Relaxed crystal structures

ScNbN2 (P63/mmc), relaxed in HSE06:
{"group": "P6_3/mmc", "cell": {"a": 3.054, "c": 10.54}, "sites": [["Sc", "2a", 0, 0, 0], ["Nb", "2c", "1/3", "2/3", 0.25], ["N", "4f", "1/3", "2/3", 0.6236]]}
